Relaxed crystal structures

NiMn2O6 (P-31m), relaxed in PBE:
{"group": "P-31m", "cell": {"a": 4.934, "c": 5.504}, "sites": [["Ni", "1a", 0, 0, 0], ["Mn", "2c", "1/3", "2/3", 0], ["O", "6k", 0.3315, 0, 0.1736]]}

NiV2O6 (P-31m), relaxed in PBE:
{"group": "P-31m", "cell": {"a": 4.84, "c": 4.362}, "sites": [["Ni", "1a", 0, 0, 0], ["V", "2d", "1/3", "2/3", 0.5], ["O", "6k", 0.3488, 0, 0.2647]]}
